Relaxed structures from a DFT study of these cases:
- a Si dangling bond (backed by two Si and one O) near the interface of HfO2/SiO2 on Si(001)
- a Si dangling bond (backed by two Si and one O) with added F near the interface of HfO2/SiO2 on Si(001)

They can include metastable forms and reference structures, such as a clean host or a free molecule. Learned potentials proposed many of the starting structures, and made any amorphous part.

A periodic cell (FH4Hf33O130Si122, charge +1), relaxed in r2SCAN:
290
Lattice="10.8885 0 0 0 10.8885 0 1.0762 -0.3654 37.9438" pbc="T T T"
O 2.887 2.756 0.141
Si 4.06 3.89 0.246
O 8.358 8.147 0.197
Si 9.501 9.304 0.217
Si 2.059 7.082 0.322
Si 1.619 1.762 0.391
Si 4.154 9.424 0.376
Si 7.548 1.839 0.524
Si 7.239 7.001 0.463
Si 9.222 3.616 0.569
Si 0.307 8.188 1.475
Si 2.866 0.079 1.579
Si 5.716 2.838 1.608
Si 8.531 0.066 1.667
Si 3.057 5.493 1.689
Si 5.673 8.23 1.71
Si 0.133 2.799 1.831
Si 8.347 5.417 1.768
Si 4.309 1.435 2.918
Si 9.874 6.819 2.916
Si 1.596 4.186 3.05
Si 1.571 9.556 2.968
Si 7.084 9.616 2.989
Si 6.958 4.146 3.138
Si 4.377 6.835 3.088
Si 9.815 1.329 3.168
Si 8.525 8.224 4.249
Si 5.685 0.101 4.308
Si 8.378 2.744 4.415
Si 2.968 2.771 4.354
Si 0.246 5.516 4.419
Si 2.947 8.2 4.359
Si 0.302 -0.018 4.459
Si 5.671 5.518 4.515
Si 7.21 6.884 5.654
Si 4.302 9.642 5.667
Si 1.639 1.398 5.772
Si 7.011 1.404 5.76
Si 4.283 4.111 5.798
Si 9.75 4.121 5.764
Si 1.588 6.869 5.778
Si 9.783 9.532 5.762
Si 5.997 8.51 6.809
Si 8.419 0.051 7.076
Si 0.205 2.718 7.115
Si 5.646 2.739 7.13
Si 2.816 5.385 7.13
Si 2.971 0.032 7.155
Si 8.397 5.483 7.152
Si 0.211 8.17 7.151
F 5.131 7.304 7.75
Si 4.32 1.391 8.523
Si 9.732 1.376 8.477
Si 1.507 4.057 8.52
Si 6.987 4.1 8.489
Si 9.754 6.815 8.533
Si 1.574 9.529 8.486
Si 7.113 9.636 8.506
Si 3.987 6.487 8.803
Si 11.049 -0.035 9.832
Si 8.335 2.71 9.847
Si 5.684 0.026 9.865
Si 2.937 2.752 9.859
Si 11.072 5.428 9.899
Si 2.879 8.19 9.934
Si 8.357 8.159 9.872
Si 5.625 5.323 9.989
Si 1.548 1.35 11.098
Si 9.662 4.069 11.214
Si 6.963 6.808 11.239
Si 4.363 9.521 11.215
Si 7.02 1.348 11.296
Si 1.537 6.786 11.274
Si 9.691 9.517 11.276
Si 4.279 4.01 11.372
Si 2.962 0.06 12.426
Si 11.044 2.636 12.449
Si 8.317 5.444 12.595
Si 2.943 5.486 12.646
Si 11.075 8.157 12.62
Si 8.317 -0.055 12.707
Si 5.671 2.667 12.725
Si 5.667 8.165 12.661
Si 1.504 4.013 13.741
Si 1.658 9.583 13.769
Si 9.77 1.303 13.945
Si 4.264 1.265 13.985
Si 9.706 6.791 13.964
Si 6.997 4.102 14.061
Si 4.234 6.898 14.071
Si 6.989 9.467 14.181
Si 2.605 2.495 15.098
Si 10.921 5.163 15.105
Si 0.54 0.159 15.189
Si 8.714 2.943 15.216
Si 5.825 5.747 15.341
Si 3.257 8.742 15.256
Si 5.078 10.359 15.289
Si 8.222 7.829 15.491
O 1.544 1.37 15.63
O 9.83 4.06 15.697
O 7.032 6.754 15.779
H 0.834 5.799 16.173
O 3.034 3.328 16.419
O 8.161 2.158 16.532
O 11.179 10.213 16.575
H 5.362 -0.1 16.688
O 5.069 5.406 16.736
O 2.463 8.617 16.709
O 8.893 8.09 16.965
Si 1.262 9.338 17.566
O 6.458 3.556 17.858
Si 7.833 2.711 18.026
Si 2.568 3.372 17.976
O 10.004 5.898 17.978
O 1.044 3.967 18.079
Si 5.291 4.641 18.141
Si 9.763 7.485 18.215
O 11.203 8.222 18.245
O 9.203 3.461 18.505
O 2.663 1.879 18.558
O 3.807 4.197 18.652
Si 10.478 4.487 18.658
O 1.948 10.25 18.704
O 7.396 1.511 18.983
O 5.937 5.565 19.297
Si 2.056 0.755 19.537
O 8.976 7.725 19.633
O 11.446 1.282 19.891
O 6.653 10.068 19.983
O 10.708 4.755 20.22
Si 7.516 0.542 20.262
O 9.118 0.269 20.409
Si 6.38 5.192 20.816
O 2.927 0.582 20.877
Si 10.372 1.039 21.051
O 7.823 4.531 21.075
Si 9.186 7.995 21.228
Hf 5.986 8.807 21.328
O 5.276 4.158 21.439
O 6.379 6.669 21.507
O 10.366 8.956 21.557
O 7.078 1.202 21.658
O 3.245 5.76 21.66
Hf 9.705 4.469 21.838
O 10.016 2.425 21.891
O 4.132 8.235 21.866
O 9.313 6.587 22.082
O 1.537 7.697 22.145
O 7.853 8.582 22.059
O 2.845 3.144 22.166
Si 3.88 4.369 22.194
O 11.013 0.281 22.334
Si 3.002 7.189 22.364
O 5.37 10.291 22.58
Hf 3.145 1.038 22.795
O 11.284 4.82 23.141
Hf 0.679 9.236 23.115
Hf 7.575 6.649 23.337
O 2.568 9.959 23.284
Hf 6.569 0.853 23.546
O 4.898 1.97 23.586
O 1.577 1.814 23.726
O 3.83 4.607 23.85
O 6.462 5.019 23.813
O 8.852 4.871 23.946
Hf 10.423 1.542 23.957
O 8.399 1.992 24.005
O 3.337 7.216 24.039
O 5.868 7.629 24.027
Hf 4.422 9.202 24.127
Hf 1.835 3.831 24.169
Hf 10.423 6.038 24.731
O 11.453 7.833 24.653
O 10.625 10.605 24.73
O 8.725 7.463 24.785
O 6.208 10.152 24.894
O 3.705 0.344 25.046
Hf 7.493 3.615 25.008
Hf 5.03 5.933 24.977
O 10.99 3.08 25.253
O 6.573 1.678 25.549
O 1.372 5.486 25.462
Hf 4.534 2.211 25.719
O 2.707 3.015 25.894
O 5.579 4.021 25.925
Hf 2.146 7.324 26.002
O 3.706 8.779 26.027
O 6.692 6.28 26.314
O 3.751 6.032 26.501
O 8.592 9.779 26.518
O 9.782 6.001 26.605
Hf 6.807 -0.239 26.758
O 1.444 0.783 26.844
Hf 8.289 7.597 26.779
Hf 10.51 10.427 26.783
O 7.988 3.765 26.9
O 1.27 9.127 26.859
Hf 3.009 10.483 26.895
O 9.915 1.461 27.026
Hf 0.929 2.723 27.15
O 4.679 0.896 27.346
O 6.489 8.817 27.551
Hf 6.501 4.925 27.884
O 9.966 7.954 28.011
O 1.932 6.908 28.062
O 7.258 1.139 28.19
O 10.381 3.92 28.198
O 2.233 3.798 28.313
Hf 8.867 2.503 28.369
O 4.897 3.673 28.446
Hf 3.37 5.48 28.483
O 8.015 6.181 28.542
Hf 9.948 5.863 28.74
O 5.216 6.395 28.841
O 2.763 9.724 28.853
O 10.611 10.342 28.869
Hf 0.828 8.522 28.964
Hf 5.589 1.886 29.195
O 0.92 1.875 29.344
O 7.291 3.48 29.396
Hf 5.763 8.333 29.381
O 5.398 10.486 29.647
O 3.723 1.512 29.896
O 11.06 6.95 30.107
Hf 2.352 2.977 30.192
O 9.27 1.889 30.267
O 2.899 5.124 30.373
O 7.38 8.218 30.363
Hf 3.593 10.367 30.506
Hf 10.893 0.5 30.576
O 9.532 4.674 30.735
O 4.397 8.476 30.88
O 0.928 9.373 30.873
O 5.85 2.505 31.23
Hf 7.923 3.254 31.381
O 1.939 0.87 31.603
O 1.054 3.699 31.647
Si 10.576 4.515 31.948
Si 7.71 8.421 31.93
O 3.502 3.393 32.062
O 7.074 4.938 32.072
Hf 11.163 7.876 32.114
O 2.394 7.222 32.248
O 9.171 7.863 32.201
O 9.88 0.103 32.272
O 7.456 9.968 32.308
Hf 2.511 5.196 32.443
Si 4.829 2.608 32.5
O 7.809 1.725 32.633
O 11.233 5.826 32.613
O 6.5 7.603 32.749
O 3.212 9.85 32.691
Si 8.406 0.261 32.911
O 4.256 1.133 32.894
O 4.726 5.954 32.941
Hf 4.058 7.964 32.936
Si 2.745 0.485 32.985
O 9.764 3.605 33.06
Si 6.375 5.951 33.082
O 5.443 3.329 33.832
O 11.216 8.726 33.912
O 1.929 0.788 34.314
O 2.429 5.212 34.413
O 8.263 0.081 34.54
O 7.191 5.853 34.499
Si 9.986 3.456 34.712
O 3.417 7.638 34.804
O 11.508 2.897 35.07
O 9.269 7.485 35.236
O 8.792 2.533 35.259
O 3.489 2.559 35.332
O 9.646 4.929 35.276
Si 10.769 8.153 35.337
Si 1.959 1.974 35.426
Si 5.115 2.817 35.353
Si 8.495 6.078 35.449
Si 2.447 6.472 35.417
Si 7.813 1.263 35.539
O 6.2 1.592 35.525
O 11.834 7.003 35.746
O 5.444 3.836 36.593
O 10.816 9.255 36.571
O 1.872 1.292 36.903
O 2.9 5.906 36.883
O 8.162 0.804 37.047
O 7.883 6.021 36.962
H 5.889 9.645 37.125
H 10.804 3.699 37.201
O 4.171 7.907 37.841

A periodic cell (FH4Hf33O130Si122, charge +1), relaxed in HSE06:
290
Lattice="10.8885 0 0 0 10.8885 0 1.0762 -0.3654 37.9438" pbc="T T T"
O 2.841 2.756 0.172
O 8.297 8.138 0.223
Si 9.445 9.285 0.241
Si 4.021 3.877 0.267
Si 1.582 1.753 0.405
Si 1.989 7.075 0.35
Si 4.088 9.419 0.404
Si 7.175 6.995 0.472
Si 7.499 1.815 0.555
Si 9.166 3.592 0.601
Si 0.224 8.167 1.516
Si 2.814 0.083 1.6
Si 5.665 2.811 1.631
Si 8.476 0.038 1.697
Si 3.015 5.488 1.694
Si 5.615 8.221 1.724
Si 0.087 2.779 1.843
Si 8.276 5.402 1.768
Si 4.258 1.42 2.945
Si 9.746 6.817 2.949
Si 1.548 4.184 3.043
Si 1.508 9.558 2.966
Si 7.018 9.597 3.023
Si 6.916 4.119 3.143
Si 4.327 6.825 3.103
Si 9.771 1.311 3.18
Si 5.623 0.08 4.336
Si 2.892 8.217 4.342
Si 8.385 8.185 4.342
Si 8.339 2.723 4.426
Si 2.919 2.77 4.354
Si 0.159 5.503 4.376
Si 0.246 -0.034 4.476
Si 5.631 5.488 4.505
Si 1.485 6.886 5.687
Si 4.258 9.612 5.688
Si 1.597 1.401 5.76
Si 6.967 1.387 5.769
Si 4.247 4.112 5.781
Si 9.725 4.109 5.757
Si 7.046 6.843 5.778
Si 9.711 9.519 5.768
Si 2.795 5.488 7.011
Si 5.672 8.29 7.036
Si 8.353 0.013 7.099
Si 2.942 0.052 7.129
Si 0.217 2.748 7.119
Si 5.619 2.744 7.135
Si 11.066 8.181 7.133
Si 8.396 5.47 7.153
Si 3.984 7.129 8.159
Si 4.32 1.374 8.515
Si 9.739 1.351 8.461
Si 7.096 3.997 8.479
Si 1.572 4.126 8.489
Si 9.759 6.808 8.524
Si 1.52 9.588 8.453
Si 7.032 9.554 8.5
F 4.863 6.03 9.201
Si 11.053 -0.007 9.837
Si 2.982 2.78 9.832
Si 2.87 8.277 9.845
Si 5.706 0.027 9.862
Si 8.407 2.654 9.879
Si 11.105 5.438 9.877
Si 8.386 8.166 9.863
Si 5.986 5.114 10.182
Si 1.598 1.366 11.076
Si 9.726 4.065 11.209
Si 1.614 6.796 11.197
Si 4.384 9.523 11.184
Si 7.054 1.319 11.303
Si 7.102 6.81 11.308
Si 9.73 9.51 11.268
Si 4.354 3.967 11.389
Si 3.008 0.066 12.409
Si 11.097 2.63 12.439
Si 8.427 5.425 12.643
Si 3.012 5.498 12.595
Si 11.149 8.146 12.576
Si 5.69 8.152 12.635
Si 8.355 -0.078 12.703
Si 5.73 2.629 12.752
Si 1.574 4.02 13.698
Si 1.703 9.586 13.742
Si 9.809 1.296 13.923
Si 4.307 1.241 13.995
Si 9.807 6.798 13.977
Si 7.054 4.089 14.061
Si 4.278 6.89 14.056
Si 7.025 9.443 14.158
Si 2.648 2.496 15.076
Si 11.004 5.148 15.097
Si 0.581 0.158 15.156
Si 8.773 2.936 15.208
Si 3.294 8.735 15.231
Si 5.878 5.739 15.323
Si 5.123 10.329 15.277
Si 8.275 7.822 15.473
O 1.57 1.381 15.578
O 9.901 4.046 15.656
O 7.097 6.735 15.738
H 0.917 5.743 16.184
O 3.04 3.328 16.404
O 8.219 2.16 16.525
O 11.228 10.222 16.546
H 5.413 -0.144 16.677
O 5.124 5.408 16.719
O 2.499 8.621 16.683
O 8.925 8.092 16.953
Si 1.304 9.348 17.541
O 6.492 3.548 17.832
Si 7.872 2.716 18.011
Si 2.59 3.379 17.963
O 10.054 5.916 17.97
O 1.076 3.986 18.09
Si 5.33 4.633 18.12
Si 9.802 7.5 18.203
O 11.238 8.242 18.22
O 9.228 3.489 18.483
O 2.669 1.891 18.553
O 3.843 4.193 18.618
Si 10.507 4.504 18.655
O 1.989 10.26 18.678
O 7.438 1.523 18.977
O 5.965 5.546 19.287
Si 2.071 0.758 19.524
O 9.022 7.741 19.622
O 0.565 1.257 19.879
O 6.66 10.083 19.968
O 10.708 4.759 20.218
Si 7.527 0.55 20.255
O 9.125 0.271 20.419
Si 6.38 5.192 20.817
O 2.936 0.597 20.865
Si 10.385 1.037 21.047
O 7.817 4.535 21.095
Si 9.195 7.994 21.223
Hf 5.988 8.812 21.305
O 5.266 4.174 21.438
O 6.371 6.672 21.494
O 7.077 1.207 21.646
O 10.358 8.956 21.594
O 3.24 5.775 21.668
Hf 9.706 4.473 21.838
O 10.031 2.424 21.881
O 4.142 8.242 21.862
O 7.85 8.57 22.032
O 9.31 6.584 22.068
O 1.55 7.72 22.147
O 2.845 3.163 22.172
Si 3.876 4.386 22.199
O 11.029 0.288 22.331
Si 3.01 7.206 22.367
O 5.401 10.277 22.579
Hf 3.134 1.053 22.786
O 11.27 4.82 23.15
Hf 0.691 9.248 23.124
Hf 7.57 6.654 23.326
O 2.585 9.974 23.278
Hf 6.572 0.862 23.535
O 4.888 1.958 23.575
O 1.575 1.835 23.717
O 6.462 5.03 23.824
Hf 10.428 1.558 23.948
O 3.83 4.619 23.852
O 8.847 4.881 23.941
O 8.398 2.005 24
O 3.343 7.232 24.039
O 5.871 7.63 24.033
Hf 4.432 9.213 24.129
Hf 1.834 3.846 24.179
Hf 10.416 6.05 24.73
O 11.453 7.844 24.656
O 10.629 10.628 24.731
O 8.719 7.457 24.781
O 6.207 10.171 24.897
Hf 7.489 3.626 25.014
Hf 5.032 5.939 24.988
O 3.699 0.353 25.057
O 10.994 3.08 25.256
O 6.568 1.695 25.53
O 1.366 5.501 25.456
Hf 4.528 2.211 25.707
O 2.703 3.023 25.892
O 5.574 4.028 25.928
Hf 2.146 7.334 26.008
O 3.697 8.794 26.023
O 6.685 6.289 26.325
O 3.744 6.046 26.506
O 8.597 9.784 26.518
O 9.775 6.012 26.604
Hf 6.816 -0.229 26.758
Hf 8.289 7.599 26.78
Hf 10.515 10.446 26.785
O 1.444 0.791 26.855
O 7.973 3.773 26.91
O 1.269 9.138 26.867
Hf 3.006 10.49 26.906
O 9.916 1.474 27.041
Hf 0.923 2.728 27.159
O 4.677 0.917 27.344
O 6.496 8.838 27.561
Hf 6.497 4.938 27.894
O 9.964 7.95 28.015
O 1.928 6.916 28.063
O 7.247 1.155 28.184
O 10.373 3.93 28.202
O 2.228 3.801 28.319
Hf 8.859 2.515 28.376
O 4.895 3.698 28.464
Hf 3.366 5.484 28.488
O 8.013 6.191 28.543
Hf 9.945 5.875 28.741
O 5.204 6.415 28.845
O 2.76 9.733 28.865
O 10.609 10.344 28.865
Hf 0.822 8.528 28.968
Hf 5.58 1.898 29.197
O 0.907 1.884 29.359
O 7.282 3.482 29.406
Hf 5.755 8.352 29.387
O 5.386 10.501 29.643
O 3.716 1.526 29.9
O 11.051 6.956 30.109
Hf 2.34 2.987 30.201
O 9.251 1.886 30.267
O 2.879 5.124 30.374
O 7.365 8.239 30.375
Hf 3.59 10.384 30.516
Hf 10.877 0.501 30.577
O 9.529 4.66 30.762
O 4.401 8.502 30.896
O 0.899 9.377 30.876
O 5.844 2.503 31.242
Hf 7.914 3.256 31.391
O 1.93 0.866 31.605
O 1.054 3.704 31.667
Si 7.703 8.43 31.939
Si 10.574 4.512 31.971
O 3.501 3.407 32.059
O 7.059 4.936 32.084
Hf 11.15 7.88 32.124
O 9.162 7.868 32.197
O 9.87 0.111 32.276
O 2.391 7.232 32.256
O 7.454 9.972 32.327
Hf 2.508 5.207 32.449
Si 4.817 2.611 32.505
O 7.812 1.73 32.641
O 11.233 5.831 32.613
O 3.201 9.859 32.699
O 6.499 7.607 32.755
Si 8.403 0.267 32.923
O 4.234 1.14 32.89
O 4.722 5.972 32.947
Hf 4.05 7.976 32.949
Si 2.728 0.491 32.99
O 9.774 3.612 33.094
Si 6.369 5.959 33.087
O 5.418 3.32 33.847
O 11.181 8.723 33.926
O 1.909 0.799 34.313
O 2.425 5.231 34.417
O 8.257 0.086 34.55
O 7.179 5.856 34.502
Si 9.98 3.455 34.743
O 3.413 7.647 34.816
O 11.501 2.901 35.103
O 8.794 2.52 35.279
O 9.617 4.92 35.312
O 9.255 7.472 35.253
Si 1.945 1.966 35.442
O 3.477 2.539 35.35
Si 5.1 2.802 35.367
Si 2.439 6.485 35.425
Si 10.747 8.149 35.352
O 6.195 1.59 35.528
Si 8.47 6.074 35.466
Si 7.806 1.26 35.554
O 11.826 7.014 35.746
O 5.418 3.81 36.617
O 10.778 9.235 36.599
O 1.855 1.274 36.91
O 2.867 5.919 36.897
O 7.833 6.028 36.964
O 8.135 0.801 37.064
H 5.816 9.622 37.141
H 10.738 3.651 37.223
O 4.071 7.928 37.897

A periodic cell (FH4Hf33O130Si122, charge -1), relaxed in HSE06:
290
Lattice="10.8885 0 0 0 10.8885 0 1.0762 -0.3654 37.9438" pbc="T T T"
O 2.859 2.71 0.117
O 8.321 8.096 0.181
Si 4.03 3.836 0.287
Si 9.46 9.252 0.266
Si 1.6 1.718 0.416
Si 2.002 7.044 0.38
Si 4.101 9.376 0.423
Si 7.2 6.964 0.496
Si 7.503 1.784 0.585
Si 9.17 3.558 0.619
Si 0.238 8.137 1.546
Si 2.827 0.042 1.613
Si 8.481 0 1.714
Si 5.664 2.768 1.657
Si 3.023 5.446 1.711
Si 5.632 8.181 1.74
Si 0.106 2.752 1.843
Si 8.301 5.375 1.794
Si 4.266 1.365 2.979
Si 9.777 6.782 2.995
Si 1.526 9.527 2.993
Si 7.031 9.555 3.046
Si 1.556 4.146 3.066
Si 4.341 6.784 3.118
Si 9.791 1.28 3.18
Si 6.917 4.095 3.151
Si 5.632 0.014 4.377
Si 2.925 2.73 4.371
Si 8.348 2.691 4.41
Si 0.21 5.483 4.433
Si 8.398 8.15 4.372
Si 2.909 8.176 4.361
Si 5.634 5.449 4.531
Si 0.257 10.828 4.494
Si 9.718 4.08 5.749
Si 4.283 9.52 5.739
Si 1.605 1.364 5.791
Si 6.992 1.353 5.762
Si 4.242 4.066 5.798
Si 1.566 6.847 5.764
Si 7.048 6.819 5.806
Si 9.732 9.487 5.793
Si 2.945 -0.027 7.139
Si 8.36 -0.013 7.104
Si 5.64 2.691 7.128
Si 11.064 2.714 7.111
Si 2.879 5.469 7.127
Si 5.654 8.184 7.134
Si 8.393 5.432 7.159
Si 0.203 8.149 7.154
Si 4.323 1.289 8.502
Si 9.713 1.342 8.474
Si 1.475 4.115 8.469
Si 7.004 4.071 8.494
Si 4.29 6.812 8.489
Si 9.734 6.809 8.528
Si 1.557 9.519 8.497
Si 7.036 9.531 8.494
F 4.164 3.982 8.665
Si 3.068 2.892 9.708
Si 11.088 0.005 9.837
Si 8.354 2.704 9.843
Si 2.953 8.184 9.85
Si 5.704 -0.011 9.865
Si 5.653 5.447 9.88
Si 11.07 5.447 9.882
Si 8.383 8.187 9.872
Si 1.634 1.451 10.992
Si 9.682 4.079 11.199
Si 1.592 6.812 11.207
Si 7.002 6.828 11.211
Si 4.353 9.531 11.206
Si 9.726 9.551 11.249
Si 7.022 1.359 11.276
Si 4.335 4.116 11.345
Si 2.964 0.114 12.369
Si 11.089 2.643 12.393
Si 2.967 5.526 12.628
Si 8.345 5.471 12.566
Si 5.69 8.181 12.628
Si 11.121 8.179 12.564
Si 8.338 -0.033 12.68
Si 5.693 2.726 12.682
Si 1.524 4.038 13.697
Si 1.686 9.62 13.725
Si 4.282 1.307 13.924
Si 9.8 1.337 13.903
Si 9.742 6.819 13.922
Si 7.033 4.129 14.025
Si 4.261 6.929 14.052
Si 7.008 9.489 14.143
Si 2.624 2.517 15.047
Si 0.568 0.192 15.139
Si 10.942 5.18 15.058
Si 8.746 2.979 15.173
Si 3.292 8.787 15.206
Si 5.101 10.404 15.231
Si 5.866 5.773 15.299
Si 8.244 7.853 15.445
O 1.571 1.396 15.605
O 9.854 4.089 15.688
O 7.067 6.775 15.771
H 0.842 5.803 16.146
O 3.047 3.335 16.395
O 8.184 2.204 16.507
O 11.207 10.259 16.548
H 5.375 -0.058 16.634
O 5.136 5.402 16.715
O 2.502 8.669 16.682
O 8.913 8.109 16.944
Si 1.292 9.377 17.511
Si 2.587 3.397 17.935
O 6.472 3.54 17.922
Si 7.868 2.726 17.995
O 10.041 5.938 17.999
O 1.07 3.999 18.084
Si 5.314 4.647 18.112
Si 9.796 7.529 18.176
O 11.231 8.268 18.215
O 9.219 3.497 18.499
O 2.665 1.92 18.566
O 3.825 4.217 18.622
Si 10.5 4.513 18.631
O 1.962 10.274 18.687
O 7.484 1.506 18.963
O 5.936 5.571 19.295
Si 2.058 0.775 19.503
O 9.027 7.768 19.623
O 11.444 1.281 19.886
O 6.665 10.089 19.977
Si 7.534 0.559 20.248
O 10.709 4.747 20.211
O 9.122 0.261 20.469
Si 6.368 5.194 20.805
O 2.92 0.611 20.859
Si 10.39 1.042 21.055
O 7.808 4.548 21.108
Si 9.194 7.997 21.217
Hf 5.991 8.804 21.286
O 5.264 4.172 21.445
O 6.356 6.667 21.508
O 7.062 1.225 21.635
O 10.342 8.96 21.635
O 3.239 5.781 21.675
Hf 9.709 4.478 21.814
O 10.031 2.424 21.902
O 4.147 8.248 21.893
O 7.84 8.559 22.032
O 9.312 6.585 22.069
O 2.833 3.172 22.178
Si 3.873 4.389 22.198
O 1.551 7.726 22.156
O 11.054 0.297 22.335
Si 3.009 7.209 22.377
O 5.418 10.265 22.575
Hf 3.12 1.056 22.765
Hf 0.693 9.256 23.134
O 11.266 4.82 23.152
Hf 7.568 6.641 23.318
O 2.593 9.98 23.284
Hf 6.57 0.862 23.519
O 4.878 1.946 23.57
O 1.578 1.838 23.729
O 6.46 5.02 23.831
Hf 10.43 1.562 23.947
O 3.83 4.619 23.853
O 8.398 1.997 24.005
O 8.844 4.881 23.951
O 3.34 7.228 24.049
O 5.873 7.618 24.052
Hf 4.44 9.208 24.123
Hf 1.833 3.848 24.179
Hf 10.414 6.05 24.727
O 11.453 7.847 24.665
O 10.631 10.63 24.734
O 8.714 7.452 24.781
O 6.213 10.169 24.893
Hf 7.491 3.622 25.016
Hf 5.034 5.932 24.994
O 3.706 0.344 25.076
O 10.995 3.078 25.262
O 6.563 1.692 25.524
O 1.364 5.501 25.457
Hf 4.526 2.2 25.704
O 2.705 3.022 25.895
O 5.576 4.02 25.937
Hf 2.149 7.331 26.012
O 3.701 8.788 26.026
O 6.688 6.282 26.335
O 3.745 6.038 26.51
O 8.602 9.78 26.52
O 9.777 6.012 26.605
Hf 6.82 -0.229 26.752
Hf 8.293 7.592 26.78
Hf 10.522 10.441 26.789
O 1.452 0.785 26.858
O 7.977 3.767 26.912
O 1.275 9.134 26.875
Hf 3.015 10.483 26.914
O 9.923 1.468 27.047
Hf 0.93 2.722 27.163
O 4.686 0.914 27.349
O 6.495 8.841 27.562
Hf 6.503 4.93 27.9
O 9.967 7.946 28.02
O 1.938 6.916 28.068
O 7.254 1.154 28.18
O 10.378 3.927 28.2
O 2.232 3.799 28.32
Hf 8.866 2.51 28.383
O 4.901 3.697 28.475
Hf 3.372 5.48 28.496
O 8.018 6.186 28.547
Hf 9.949 5.87 28.747
O 5.21 6.413 28.847
O 2.767 9.73 28.878
O 10.615 10.339 28.868
Hf 0.824 8.521 28.977
Hf 5.588 1.893 29.204
O 0.914 1.88 29.357
O 7.292 3.477 29.411
Hf 5.759 8.35 29.392
O 5.4 10.504 29.653
O 3.72 1.522 29.894
O 11.06 6.943 30.106
Hf 2.347 2.983 30.204
O 9.262 1.88 30.266
O 2.887 5.114 30.376
O 7.369 8.227 30.374
Hf 3.604 10.383 30.529
Hf 10.886 0.494 30.583
O 9.538 4.655 30.757
O 4.409 8.499 30.896
O 0.891 9.365 30.882
O 5.846 2.502 31.242
Hf 7.922 3.25 31.404
O 1.935 0.853 31.599
O 1.057 3.692 31.665
Si 7.71 8.413 31.941
Si 10.578 4.501 31.973
O 3.505 3.394 32.059
O 7.065 4.93 32.085
Hf 11.158 7.871 32.147
O 9.169 7.848 32.185
O 9.873 0.105 32.274
O 2.397 7.219 32.255
O 7.466 9.956 32.323
Si 4.822 2.6 32.513
Hf 2.514 5.194 32.465
O 7.81 1.709 32.623
O 11.24 5.818 32.612
O 3.199 9.845 32.695
O 6.506 7.595 32.756
Si 8.407 0.254 32.93
O 4.239 1.117 32.859
O 4.729 5.961 32.946
Si 2.729 0.478 32.992
Hf 4.052 7.961 32.966
O 9.77 3.596 33.082
Si 6.377 5.946 33.1
O 5.424 3.301 33.849
O 11.17 8.719 33.931
O 1.909 0.784 34.306
O 2.442 5.22 34.418
O 8.259 0.073 34.548
O 7.184 5.844 34.508
Si 9.982 3.436 34.747
O 3.412 7.63 34.812
O 11.507 2.881 35.08
O 9.253 7.457 35.237
O 3.479 2.522 35.317
O 8.786 2.503 35.251
O 9.623 4.908 35.288
Si 5.104 2.783 35.383
Si 2.441 6.467 35.446
Si 10.742 8.139 35.369
O 6.196 1.563 35.51
Si 1.949 1.945 35.453
Si 8.476 6.059 35.485
Si 7.808 1.242 35.57
O 11.82 6.987 35.709
O 5.43 3.787 36.619
O 10.797 9.212 36.608
O 1.866 1.246 36.903
O 2.859 5.902 36.904
O 7.85 5.996 36.973
O 8.149 0.79 37.065
H 10.703 3.596 37.217
H 5.822 9.579 37.151
O 4.093 7.881 37.886
